Relaxed structures from a DFT study of Cl substituting for Si at the Σ5 (310)[001] symmetric tilt grain boundary in fluorite NiSi2

They can include metastable forms and reference structures, such as a clean host or a free molecule. Learned potentials proposed many of the starting structures, and made any amorphous part.

A periodic cell (ClNi56Si111), relaxed in r2SCAN with the first 26 atoms held:
168
Lattice="5.3861 8.5162 0 -5.3861 8.5162 0 0 0 24.5604" pbc="T T T"
Ni -2.555 5.174 0.981
Ni 2.831 5.174 0.981
Si -3.897 9 1.099
Si 1.489 9.001 1.099
Si -1.43 9.138 1.162
Si 3.956 9.138 1.162
Ni 0.074 2.162 1.95
Ni 0.074 10.678 1.95
Ni -0.148 6.167 22.592
Ni -0.148 14.683 22.592
Si -3.992 10.443 22.722
Si 1.394 10.443 22.722
Si -1.388 10.543 22.737
Si 3.998 10.544 22.737
Si -1.474 4.523 23.595
Si -1.474 13.039 23.595
Si 1.407 4.787 23.678
Ni -2.56 8.873 23.684
Ni 2.826 8.874 23.684
Si 1.407 13.303 23.678
Ni -4.142 7.049 24.383
Si -1.248 7.027 24.362
Ni 1.244 7.049 24.383
Si 4.138 7.027 24.362
Si 0.133 2.947 24.469
Si 0.133 11.463 24.469
Si -3.955 6.642 2.028
Si 1.438 6.645 2.024
Si -1.295 6.661 2.133
Si 4.092 6.655 2.137
Si -1.291 3.986 2.624
Si 1.471 3.993 2.634
Si -1.293 12.5 2.631
Si 1.467 12.507 2.628
Ni -2.611 8.309 3.011
Ni 2.786 8.299 3.021
Ni 0.092 5.716 3.634
Ni 0.083 14.222 3.648
Si -3.977 10.004 3.693
Si -1.248 10.014 3.707
Si 1.412 10 3.672
Si 4.145 10.003 3.713
Ni -2.612 11.711 4.499
Ni 2.771 11.703 4.471
Si -3.982 7.406 4.572
Si -1.241 7.422 4.604
Si 1.414 7.399 4.58
Si 4.143 7.415 4.628
Si -1.28 4.859 5.279
Si 1.43 4.86 5.308
Si -1.269 13.373 5.321
Si 1.439 13.368 5.303
Ni 0.098 0.598 5.438
Ni 0.099 9.124 5.402
Si -1.294 2.291 6.186
Si 1.455 2.305 6.209
Ni -2.617 6.536 6.226
Si -1.269 10.82 6.205
Si 1.464 10.809 6.184
Ni 2.765 6.536 6.279
Ni 0.048 3.998 6.94
Ni 0.104 12.506 6.975
Si -3.939 8.245 7.102
Si 1.407 8.244 7.086
Si 4.135 8.24 7.12
Si -1.272 8.256 7.061
Si -1.268 5.666 7.883
Si 1.349 5.668 7.898
Ni -2.566 9.93 7.894
Ni 2.781 9.919 7.915
Si -1.224 14.172 7.902
Si 1.418 14.186 7.877
Si 1.388 3.114 8.653
Si -1.264 3.16 8.687
Ni 0.005 7.391 8.729
Si -1.208 11.643 8.742
Si 1.433 11.654 8.69
Ni 0.105 15.879 8.777
Ni 2.755 4.827 9.435
Ni -2.611 4.827 9.524
Si 1.416 9.004 9.587
Si -3.912 9.117 9.614
Si 4.053 9.012 9.729
Si -1.291 9.123 9.762
Ni 0.037 2.214 10.235
Si 1.378 6.477 10.408
Si 4.045 6.49 10.421
Si -1.417 6.634 10.432
Ni 0.19 10.786 10.384
Si -3.949 6.514 10.466
Si 1.585 12.551 11.287
Si -1.31 3.753 11.351
Ni 2.657 8.06 11.364
Ni -2.764 8.227 11.424
Cl -2.968 12.281 11.477
Si 1.764 10.131 11.893
Si -0.086 5.609 12.072
Ni 4.044 9.989 12.069
Si -0.927 11.748 12.121
Si -4.496 9.718 12.151
Si -0.092 14.009 12.224
Ni -0.289 9.587 12.656
Ni 2.632 11.894 13.28
Si -1.505 7.875 13.447
Si 1.315 7.903 13.35
Si 3.877 7.997 13.352
Si -3.917 7.847 13.482
Ni -2.65 12.103 13.717
Ni -0.067 6.243 14.225
Si -4.011 10.43 14.349
Si 1.201 10.396 14.322
Si 3.958 10.375 14.306
Ni -0.036 14.876 14.258
Si -1.421 10.396 14.396
Si -1.436 4.476 14.922
Si 1.316 13.026 14.926
Si 1.257 4.538 15.097
Si -1.344 13.121 15.147
Ni 2.568 8.739 15.229
Ni -2.749 8.743 15.321
Ni -0.085 2.737 15.946
Si -4.117 7.041 16.016
Si -1.385 7.017 15.957
Si 1.245 7.02 15.962
Si 3.96 7.058 15.965
Ni -0.035 11.332 16.016
Ni -2.751 5.314 16.766
Si 3.954 9.594 16.847
Ni 2.614 5.373 16.879
Si -4.134 9.594 16.899
Si -1.38 9.63 16.889
Si 1.266 9.605 16.887
Si -1.425 3.63 17.601
Si 1.276 3.642 17.605
Si -1.423 12.183 17.645
Ni -0.081 7.895 17.702
Si 1.313 12.164 17.65
Ni -0.108 16.411 17.712
Si -1.444 6.203 18.486
Si 1.276 6.229 18.538
Ni -2.755 10.488 18.547
Si 1.282 14.718 18.481
Si 3.937 6.225 18.55
Ni 2.643 10.465 18.556
Ni -0.078 4.495 19.271
Ni -0.065 13.026 19.3
Si -4.119 8.779 19.377
Si -1.415 8.773 19.387
Si 1.272 8.768 19.386
Si 3.97 8.767 19.407
Si -1.391 2.823 20.202
Si 1.269 2.835 20.199
Ni -2.799 7.09 20.193
Ni 2.583 7.104 20.25
Si -1.395 11.349 20.204
Si 1.275 11.35 20.198
Si -1.441 5.366 20.964
Si 1.249 5.359 20.999
Ni -0.04 9.644 21.049
Si -1.442 13.885 20.981
Si 1.259 13.881 21.005
Ni -0.031 1.125 21.059
Ni -2.774 12.222 21.839
Ni 2.617 12.22 21.838
Si -1.415 7.947 21.875
Si 3.977 7.953 21.893
Si -4.074 7.907 22.083
Si 1.306 7.915 22.097

A periodic cell (ClNi56Si111), relaxed in r2SCAN with the first 26 atoms held:
168
Lattice="5.3861 8.5162 0 -5.3861 8.5162 0 0 0 24.5604" pbc="T T T"
Ni -2.555 5.174 0.981
Ni 2.831 5.174 0.981
Si -3.897 9 1.099
Si 1.489 9.001 1.099
Si -1.43 9.138 1.162
Si 3.956 9.138 1.162
Ni 0.074 2.162 1.95
Ni 0.074 10.678 1.95
Ni -0.148 6.167 22.592
Ni -0.148 14.683 22.592
Si -3.992 10.443 22.722
Si 1.394 10.443 22.722
Si -1.388 10.543 22.737
Si 3.998 10.544 22.737
Si -1.474 4.523 23.595
Si -1.474 13.039 23.595
Si 1.407 4.787 23.678
Ni -2.56 8.873 23.684
Ni 2.826 8.874 23.684
Si 1.407 13.303 23.678
Ni -4.142 7.049 24.383
Si -1.248 7.027 24.362
Ni 1.244 7.049 24.383
Si 4.138 7.027 24.362
Si 0.133 2.947 24.469
Si 0.133 11.463 24.469
Si -3.951 6.645 2.027
Si 1.428 6.642 2.027
Si -1.296 6.658 2.139
Si 4.087 6.659 2.137
Si -1.295 3.986 2.628
Si 1.472 4.001 2.623
Si -1.286 12.506 2.611
Si 1.468 12.505 2.634
Ni -2.605 8.306 3.02
Ni 2.77 8.307 3.015
Ni 0.088 14.224 3.641
Ni 0.082 5.706 3.653
Si -3.971 10.002 3.669
Si -1.238 10.01 3.711
Si 1.406 10.004 3.691
Si 4.134 10.01 3.712
Ni -2.588 11.728 4.453
Ni 2.774 11.712 4.495
Si -3.981 7.402 4.579
Si -1.248 7.42 4.624
Si 1.399 7.409 4.577
Si 4.14 7.419 4.61
Si -1.291 4.873 5.313
Si 1.435 4.854 5.323
Si -1.264 13.383 5.313
Si 1.436 13.382 5.312
Ni 0.085 0.588 5.414
Ni 0.088 9.119 5.441
Si -3.932 10.806 6.072
Si -1.282 2.294 6.216
Ni 2.769 6.56 6.241
Si -1.296 10.827 6.214
Si 1.46 10.816 6.205
Ni -2.63 6.556 6.263
Ni 0.031 4.032 6.964
Ni 0.102 12.519 6.979
Si -3.985 8.258 7.13
Si -1.279 8.253 7.105
Si 1.406 8.251 7.121
Si 4.118 8.25 7.105
Si -1.282 5.673 7.931
Si 1.38 5.793 7.892
Ni -2.56 9.894 7.943
Ni 2.772 9.909 7.936
Si -1.295 14.151 7.907
Si 1.393 14.197 7.909
Cl 1.419 3.086 8.734
Si 1.434 11.651 8.704
Si -1.365 3.136 8.763
Ni 0.001 7.417 8.792
Si -1.121 11.643 8.752
Ni 0.004 15.85 8.778
Ni -2.658 4.821 9.58
Ni 2.775 4.808 9.599
Si 1.413 9.048 9.63
Si -3.981 8.918 9.694
Si -1.303 9.14 9.841
Si 4.083 9.114 9.816
Ni 0.186 2.3 10.418
Si 3.995 6.545 10.446
Ni 0.221 10.837 10.403
Si -4.023 6.464 10.486
Si -1.374 6.546 10.452
Si 1.349 6.453 10.46
Si -1.398 3.75 11.391
Ni 2.584 8.071 11.411
Si -1.416 12.245 11.391
Si 1.478 12.525 11.377
Si 1.479 4.054 11.499
Ni -2.768 8.054 11.469
Ni 3.917 10.044 12.048
Si -3.795 10.088 12.034
Ni -1.401 10.037 12.073
Si 1.499 10.05 12.064
Si -0.138 14.082 12.224
Si -0.15 5.581 12.256
Ni 2.595 11.908 13.329
Si -1.471 8.053 13.429
Si 3.91 8.055 13.394
Ni -2.76 11.913 13.382
Si -3.97 7.931 13.462
Si 1.427 7.914 13.454
Ni -0.063 6.376 14.279
Si -1.399 10.37 14.335
Si 3.984 10.375 14.302
Ni -0.067 14.885 14.255
Si -4.118 10.361 14.385
Si 1.287 10.37 14.409
Si 1.304 13.059 14.938
Si -1.445 4.536 14.953
Si 1.309 4.545 14.962
Si -1.431 13.054 14.974
Ni -2.78 8.736 15.317
Ni 2.618 8.735 15.31
Ni -0.072 2.81 15.94
Si -4.129 7.025 16.009
Si -1.417 7.032 15.993
Si 1.266 7.032 16.021
Si 3.976 7.03 15.982
Ni -0.062 11.323 15.956
Ni -2.77 5.322 16.802
Ni 2.625 5.327 16.814
Si -4.138 9.616 16.912
Si -1.4 9.631 16.877
Si 1.256 9.609 16.914
Si 3.991 9.631 16.87
Si -1.427 3.649 17.606
Si 1.285 3.649 17.609
Si -1.424 12.167 17.614
Si 1.289 12.161 17.62
Ni -0.094 7.911 17.726
Ni -0.092 16.423 17.72
Si -1.45 6.21 18.503
Si 1.279 6.213 18.501
Si -1.445 14.728 18.509
Si 1.278 14.726 18.498
Ni -2.754 10.485 18.555
Ni 2.637 10.48 18.556
Ni -0.077 4.504 19.277
Ni -0.074 13.02 19.284
Si -4.115 8.775 19.392
Si -1.422 8.776 19.403
Si 1.272 8.775 19.396
Si 3.968 8.773 19.401
Si -1.394 2.831 20.202
Si 1.269 2.841 20.198
Ni -2.801 7.09 20.212
Ni 2.585 7.09 20.215
Si -1.396 11.349 20.203
Si 1.272 11.355 20.198
Si -1.441 5.367 20.97
Si 1.252 5.359 20.998
Si -1.442 13.883 20.972
Si 1.254 13.876 21
Ni -0.037 1.131 21.057
Ni -0.038 9.648 21.058
Ni -2.773 12.221 21.841
Ni 2.615 12.221 21.841
Si -1.414 7.947 21.881
Si 3.973 7.948 21.881
Si -4.077 7.91 22.087
Si 1.309 7.91 22.088

A slab (ClNi56Si111), relaxed in r2SCAN with the first 26 atoms held:
168
Lattice="5.3861 8.5162 0 -5.3861 8.5162 0 0 0 37.64" pbc="T T F"
Ni -0.23 6.217 18.13
Ni -0.23 14.733 18.13
Si -4.056 10.479 18.212
Si 1.33 10.479 18.212
Si -1.439 10.577 18.234
Si 3.947 10.577 18.234
Si -1.525 4.531 19.101
Si -1.525 13.046 19.101
Si 1.354 4.805 19.171
Ni -2.628 8.946 19.198
Ni 2.758 8.946 19.198
Si 1.354 13.321 19.171
Ni -4.043 7.02 19.839
Si -1.496 6.996 19.829
Ni 1.343 7.019 19.839
Si 3.89 6.996 19.829
Si 0.082 2.97 19.974
Si 0.082 11.487 19.974
Ni -2.606 5.163 21.07
Ni 2.78 5.162 21.07
Si -3.947 8.991 21.174
Si 1.439 8.991 21.174
Si -1.452 9.127 21.224
Si 3.934 9.127 21.224
Ni 0.034 2.175 22.011
Ni 0.034 10.691 22.011
Cl -2.208 11.044 5.577
Si 2.566 12.701 6.547
Si 1.058 11.114 7.315
Si -1.309 11.368 7.41
Si -0.949 3.094 7.593
Si -1.298 13.832 8.083
Si 1.182 13.949 8.105
Si 0.742 4.761 8.167
Ni -0.216 0.959 8.267
Ni -0.128 9.487 8.26
Si 3.736 7.741 8.663
Si -4.054 7.858 8.805
Si 1.303 7.825 8.895
Si -1.578 7.86 8.928
Ni 2.472 12.148 8.977
Ni -2.736 12.188 8.988
Si -4.148 10.452 9.676
Ni -0.117 6.199 9.781
Si -1.53 10.379 9.79
Si 1.232 10.4 9.798
Si 3.865 10.458 9.778
Ni -0.106 14.714 9.927
Si -1.473 4.5 10.525
Si 1.214 4.477 10.612
Si -1.449 13.02 10.644
Si 1.218 12.995 10.644
Ni -2.845 8.757 10.737
Ni 2.571 8.755 10.714
Si -1.463 7.047 11.429
Si 1.193 7.057 11.439
Ni -0.126 2.786 11.487
Si -4.172 7.081 11.509
Si 3.909 7.075 11.479
Ni -0.133 11.277 11.501
Ni -2.811 5.37 12.34
Ni 2.549 5.373 12.332
Si -4.192 9.618 12.341
Si 1.213 9.603 12.348
Si 3.925 9.618 12.325
Si -1.485 9.612 12.351
Si -1.472 3.666 13.13
Si 1.216 3.659 13.149
Si -1.488 12.175 13.144
Si 1.231 12.18 13.146
Ni -0.145 7.915 13.18
Ni -0.152 16.439 13.22
Si -1.497 6.24 14.021
Si 1.21 6.242 14.016
Si 3.88 6.244 14.022
Ni -2.826 10.494 14.039
Ni 2.577 10.491 14.023
Si 1.221 14.758 14.014
Ni -0.131 4.528 14.811
Ni -0.135 13.046 14.799
Si -4.182 8.802 14.877
Si -1.471 8.798 14.878
Si 1.206 8.799 14.862
Si 3.91 8.801 14.895
Si -1.458 2.85 15.69
Si 1.211 2.856 15.703
Ni -2.859 7.133 15.725
Ni 2.521 7.13 15.727
Si -1.461 11.368 15.699
Si 1.216 11.374 15.692
Si -1.498 5.405 16.485
Si 1.18 5.403 16.523
Ni -0.096 9.668 16.543
Si -1.498 13.919 16.484
Si 1.18 13.919 16.519
Ni -0.098 1.153 16.556
Ni -2.83 12.253 17.334
Ni 2.556 12.252 17.328
Si -1.473 7.994 17.39
Si 3.911 7.993 17.39
Si -4.137 7.939 17.598
Si 1.249 7.938 17.6
Si -4.003 6.657 22.082
Si 1.383 6.656 22.082
Si -1.303 6.675 22.176
Si 4.083 6.675 22.176
Si -1.335 3.991 22.71
Si 1.429 3.997 22.71
Si -1.336 12.508 22.71
Si 1.429 12.513 22.71
Ni -2.646 8.307 23.073
Ni 2.74 8.307 23.073
Ni 0.049 5.703 23.704
Si -4.003 10.021 23.746
Si 1.383 10.021 23.746
Ni 0.05 14.219 23.704
Si -1.296 10.025 23.768
Si 4.09 10.025 23.768
Si -4.014 7.4 24.64
Si 1.372 7.4 24.64
Ni -2.651 11.719 24.561
Ni 2.735 11.72 24.56
Si -1.279 7.413 24.668
Si 4.108 7.413 24.668
Ni 0.054 0.623 25.442
Si 1.382 4.85 25.398
Si -1.29 4.852 25.392
Ni 0.054 9.139 25.442
Si -1.29 13.368 25.392
Si 1.382 13.366 25.398
Si -1.314 2.314 26.279
Si 1.407 2.314 26.28
Ni -2.65 6.516 26.289
Ni 2.737 6.516 26.289
Si -1.314 10.83 26.28
Si 1.407 10.831 26.279
Ni 0.044 3.989 27.086
Si -3.963 8.265 27.103
Si -1.329 8.265 27.103
Si 1.423 8.265 27.102
Si 4.057 8.265 27.103
Ni 0.044 12.505 27.086
Ni -2.643 9.941 27.924
Ni 2.743 9.941 27.924
Si -1.293 5.669 27.982
Si 1.383 5.668 27.982
Si -1.293 14.185 27.982
Si 1.383 14.185 27.982
Ni 0.044 7.41 28.637
Ni 0.044 15.926 28.637
Si -1.334 3.155 28.884
Si 1.426 3.152 28.878
Si -1.334 11.671 28.884
Si 1.426 11.669 28.878
Ni -2.649 4.89 29.619
Ni 2.737 4.889 29.618
Si -3.997 9.032 29.714
Si -1.296 9.034 29.721
Si 1.389 9.032 29.714
Si 4.09 9.034 29.72
Ni 0.048 2.181 30.315
Ni 0.048 10.697 30.316
Si -1.156 6.487 30.467
Si 1.247 6.485 30.468
Si -1.158 15.003 30.467
Si 1.246 15.001 30.468
Ni -2.649 7.995 31.139
Ni 2.737 7.997 31.139

A slab (ClNi56Si111), relaxed in r2SCAN with the first 26 atoms held:
168
Lattice="5.3861 8.5162 0 -5.3861 8.5162 0 0 0 37.64" pbc="T T F"
Ni -0.23 6.217 18.13
Ni -0.23 14.733 18.13
Si -4.056 10.479 18.212
Si 1.33 10.479 18.212
Si -1.439 10.577 18.234
Si 3.947 10.577 18.234
Si -1.525 4.531 19.101
Si -1.525 13.046 19.101
Si 1.354 4.805 19.171
Ni -2.628 8.946 19.198
Ni 2.758 8.946 19.198
Si 1.354 13.321 19.171
Ni -4.043 7.02 19.839
Si -1.496 6.996 19.829
Ni 1.343 7.019 19.839
Si 3.89 6.996 19.829
Si 0.082 2.97 19.974
Si 0.082 11.487 19.974
Ni -2.606 5.163 21.07
Ni 2.78 5.162 21.07
Si -3.947 8.991 21.174
Si 1.439 8.991 21.174
Si -1.452 9.127 21.224
Si 3.934 9.127 21.224
Ni 0.034 2.175 22.011
Ni 0.034 10.691 22.011
Cl -1.467 11.951 5.476
Si 2.58 12.688 6.546
Si 1.277 2.605 7.346
Si 1.277 10.924 7.333
Si -0.971 11.786 7.511
Si -0.948 3.345 7.761
Si 0.86 13.447 8.037
Si 0.945 4.96 8.109
Ni -0.117 1.075 8.252
Ni -0.088 9.472 8.253
Si 1.373 7.84 8.919
Si -4.041 7.909 8.91
Si -1.598 7.871 8.927
Si 3.799 7.894 8.903
Ni -2.733 12.042 8.96
Ni 2.519 12.048 9.04
Ni -0.071 14.759 9.732
Ni -0.091 6.212 9.783
Si -1.462 10.344 9.808
Si -4.11 10.409 9.829
Si 3.876 10.36 9.82
Si 1.229 10.366 9.861
Si -1.47 4.521 10.55
Si -1.449 13.055 10.544
Si 1.257 4.46 10.574
Si 1.203 13.02 10.603
Ni -2.818 8.767 10.802
Ni 2.56 8.76 10.81
Si -1.451 7.042 11.425
Si 3.94 7.043 11.399
Si -4.185 7.055 11.44
Ni -0.123 2.787 11.489
Si 1.194 7.052 11.456
Ni -0.127 11.31 11.513
Ni -2.831 5.381 12.33
Ni 2.568 5.374 12.306
Si -4.181 9.618 12.387
Si -1.466 9.639 12.378
Si 1.203 9.62 12.39
Si 3.927 9.632 12.376
Si -1.481 3.674 13.12
Si 1.231 3.67 13.143
Si -1.49 12.187 13.131
Ni -0.151 7.914 13.193
Si 1.232 12.187 13.153
Ni -0.149 16.417 13.177
Si -1.509 6.244 14.021
Si 1.222 6.242 14.001
Si 3.88 6.238 14.015
Si 1.216 14.758 14.012
Ni -2.823 10.508 14.063
Ni 2.576 10.509 14.055
Ni -0.133 4.534 14.796
Ni -0.137 13.047 14.804
Si -4.181 8.793 14.869
Si -1.477 8.798 14.888
Si 1.21 8.798 14.874
Si 3.913 8.792 14.882
Si -1.453 2.859 15.704
Si 1.206 2.865 15.709
Ni -2.864 7.131 15.732
Ni 2.525 7.128 15.726
Si -1.457 11.372 15.705
Si 1.212 11.379 15.704
Ni -0.098 1.147 16.545
Si -1.498 5.406 16.481
Si 1.181 5.405 16.518
Ni -0.095 9.666 16.548
Si -1.5 13.922 16.485
Si 1.18 13.92 16.521
Ni -2.832 12.258 17.338
Ni 2.556 12.258 17.336
Si -1.474 7.994 17.392
Si 3.911 7.992 17.392
Si -4.137 7.938 17.602
Si 1.25 7.937 17.599
Si -4.002 6.657 22.083
Si 1.384 6.657 22.082
Si -1.303 6.674 22.176
Si 4.083 6.675 22.176
Si -1.335 3.992 22.71
Si 1.429 3.997 22.71
Si -1.335 12.508 22.711
Si 1.429 12.514 22.71
Ni -2.644 8.308 23.073
Ni 2.741 8.308 23.073
Ni 0.05 5.704 23.704
Si -4.002 10.022 23.745
Si 1.383 10.022 23.746
Ni 0.05 14.22 23.704
Si -1.295 10.025 23.768
Si 4.09 10.026 23.768
Si -4.013 7.401 24.64
Si 1.373 7.401 24.64
Ni -2.651 11.72 24.561
Ni 2.735 11.72 24.56
Si -1.277 7.414 24.668
Si 4.108 7.414 24.668
Ni 0.055 0.624 25.442
Si -1.289 4.853 25.392
Si 1.383 4.851 25.397
Ni 0.055 9.14 25.442
Si -1.289 13.369 25.392
Si 1.383 13.367 25.398
Si -1.313 2.314 26.279
Si 1.408 2.315 26.28
Ni -2.649 6.517 26.289
Ni 2.737 6.517 26.289
Si -1.313 10.83 26.28
Si 1.408 10.831 26.28
Ni 0.045 3.989 27.086
Si -3.962 8.266 27.103
Si -1.328 8.266 27.103
Si 1.424 8.265 27.103
Si 4.058 8.266 27.103
Ni 0.045 12.505 27.086
Ni -2.642 9.941 27.924
Ni 2.744 9.941 27.924
Si -1.292 5.67 27.982
Si 1.384 5.669 27.982
Si -1.292 14.186 27.982
Si 1.384 14.185 27.982
Ni 0.046 7.41 28.637
Ni 0.045 15.926 28.637
Si -1.333 3.156 28.884
Si 1.426 3.153 28.878
Si -1.333 11.672 28.884
Si 1.427 11.669 28.878
Ni -2.648 4.891 29.618
Ni 2.738 4.89 29.618
Si -3.996 9.032 29.714
Si -1.295 9.034 29.721
Si 1.39 9.033 29.714
Si 4.091 9.035 29.72
Ni 0.049 2.182 30.315
Ni 0.049 10.698 30.315
Si -1.155 6.487 30.467
Si 1.248 6.486 30.468
Si -1.157 15.004 30.467
Si 1.246 15.002 30.468
Ni -2.648 7.995 31.139
Ni 2.738 7.997 31.139

A slab (ClNi56Si111), relaxed in r2SCAN with the first 26 atoms held:
168
Lattice="5.3861 8.5162 0 -5.3861 8.5162 0 0 0 37.64" pbc="T T F"
Ni -0.23 6.217 18.13
Ni -0.23 14.733 18.13
Si -4.056 10.479 18.212
Si 1.33 10.479 18.212
Si -1.439 10.577 18.234
Si 3.947 10.577 18.234
Si -1.525 4.531 19.101
Si -1.525 13.046 19.101
Si 1.354 4.805 19.171
Ni -2.628 8.946 19.198
Ni 2.758 8.946 19.198
Si 1.354 13.321 19.171
Ni -4.043 7.02 19.839
Si -1.496 6.996 19.829
Ni 1.343 7.019 19.839
Si 3.89 6.996 19.829
Si 0.082 2.97 19.974
Si 0.082 11.487 19.974
Ni -2.606 5.163 21.07
Ni 2.78 5.162 21.07
Si -3.947 8.991 21.174
Si 1.439 8.991 21.174
Si -1.452 9.127 21.224
Si 3.934 9.127 21.224
Ni 0.034 2.175 22.011
Ni 0.034 10.691 22.011
Cl -3.758 11.014 5.623
Si 2.508 4.175 6.594
Si 2.579 12.729 6.581
Si 1.227 10.974 7.272
Si -0.96 3.164 7.647
Si -0.993 11.803 7.673
Si 0.796 4.769 8.116
Si 0.839 13.466 8.064
Ni -0.157 1.041 8.236
Ni -0.116 9.519 8.225
Si -4.019 7.946 8.907
Si -1.577 7.882 8.932
Si 1.331 7.851 8.882
Si 3.77 7.896 8.885
Ni 2.513 12.068 9.018
Ni -2.789 12.062 9.071
Ni -0.065 6.199 9.733
Ni -0.085 14.79 9.732
Si -4.126 10.382 9.764
Si -1.492 10.366 9.814
Si 1.213 10.392 9.837
Si 3.887 10.397 9.796
Si -1.468 4.515 10.533
Si 1.238 4.473 10.613
Si 1.199 13.024 10.596
Si -1.449 13.064 10.57
Ni -2.797 8.75 10.823
Ni 2.542 8.773 10.773
Si -1.431 7.027 11.414
Si -4.181 7.059 11.438
Si 1.19 7.052 11.445
Si 3.928 7.06 11.393
Ni -0.126 2.778 11.493
Ni -0.123 11.316 11.523
Ni -2.819 5.372 12.314
Ni 2.568 5.395 12.333
Si -4.176 9.622 12.368
Si -1.464 9.643 12.385
Si 1.206 9.623 12.384
Si 3.915 9.628 12.36
Si -1.479 3.667 13.121
Si 1.23 3.671 13.141
Si -1.49 12.195 13.136
Ni -0.145 7.915 13.188
Si 1.242 12.185 13.155
Ni -0.151 16.424 13.168
Si -1.507 6.246 14.014
Si 3.884 6.249 14.027
Si 1.224 6.25 14.014
Si 1.221 14.76 13.998
Ni -2.822 10.514 14.061
Ni 2.578 10.502 14.056
Ni -0.135 4.537 14.794
Ni -0.13 13.051 14.802
Si -4.183 8.802 14.859
Si -1.477 8.799 14.883
Si 1.211 8.798 14.873
Si 3.917 8.793 14.88
Si -1.451 2.859 15.7
Si 1.206 2.868 15.707
Ni -2.868 7.135 15.724
Ni 2.527 7.135 15.737
Si -1.455 11.377 15.703
Si 1.212 11.379 15.702
Ni -0.096 1.149 16.546
Si -1.501 5.409 16.48
Si 1.182 5.406 16.518
Ni -0.097 9.667 16.546
Si -1.498 13.924 16.484
Si 1.184 13.923 16.52
Ni -2.831 12.258 17.337
Ni 2.557 12.256 17.335
Si -1.475 7.993 17.389
Si 3.914 7.996 17.395
Si -4.137 7.939 17.599
Si 1.25 7.94 17.602
Si -4.003 6.657 22.082
Si 1.383 6.657 22.083
Si -1.303 6.675 22.176
Si 4.083 6.674 22.176
Si -1.336 3.991 22.71
Si 1.429 3.997 22.71
Si -1.335 12.508 22.71
Si 1.429 12.513 22.71
Ni -2.645 8.307 23.073
Ni 2.741 8.307 23.074
Ni 0.05 5.702 23.704
Si -4.003 10.021 23.745
Si 1.383 10.02 23.746
Ni 0.05 14.219 23.704
Si -1.296 10.025 23.768
Si 4.09 10.024 23.768
Si -4.013 7.399 24.64
Si 1.373 7.399 24.64
Ni -2.651 11.719 24.561
Ni 2.735 11.719 24.56
Si -1.278 7.413 24.668
Si 4.108 7.413 24.668
Ni 0.054 0.622 25.442
Si 1.382 4.849 25.398
Si -1.29 4.851 25.392
Ni 0.054 9.138 25.443
Si -1.29 13.367 25.392
Si 1.382 13.365 25.398
Si -1.313 2.313 26.279
Si 1.408 2.314 26.28
Ni -2.649 6.515 26.289
Ni 2.737 6.515 26.289
Si -1.313 10.829 26.28
Si 1.408 10.83 26.28
Ni 0.044 3.988 27.087
Si -3.963 8.264 27.103
Si -1.329 8.264 27.103
Si 1.423 8.264 27.103
Si 4.057 8.264 27.103
Ni 0.044 12.504 27.087
Ni -2.643 9.94 27.924
Ni 2.743 9.94 27.924
Si -1.293 5.668 27.982
Si 1.383 5.668 27.982
Si -1.293 14.184 27.982
Si 1.383 14.184 27.982
Ni 0.045 7.409 28.638
Ni 0.044 15.925 28.638
Si -1.333 3.154 28.884
Si 1.426 3.151 28.878
Si -1.333 11.67 28.884
Si 1.426 11.668 28.878
Ni -2.649 4.889 29.619
Ni 2.737 4.889 29.619
Si -3.997 9.031 29.714
Si -1.296 9.033 29.721
Si 1.389 9.031 29.714
Si 4.09 9.033 29.721
Ni 0.049 2.18 30.316
Ni 0.049 10.696 30.316
Si -1.156 6.486 30.468
Si 1.247 6.484 30.469
Si -1.157 15.003 30.468
Si 1.246 15.001 30.468
Ni -2.649 7.995 31.139
Ni 2.737 7.996 31.139
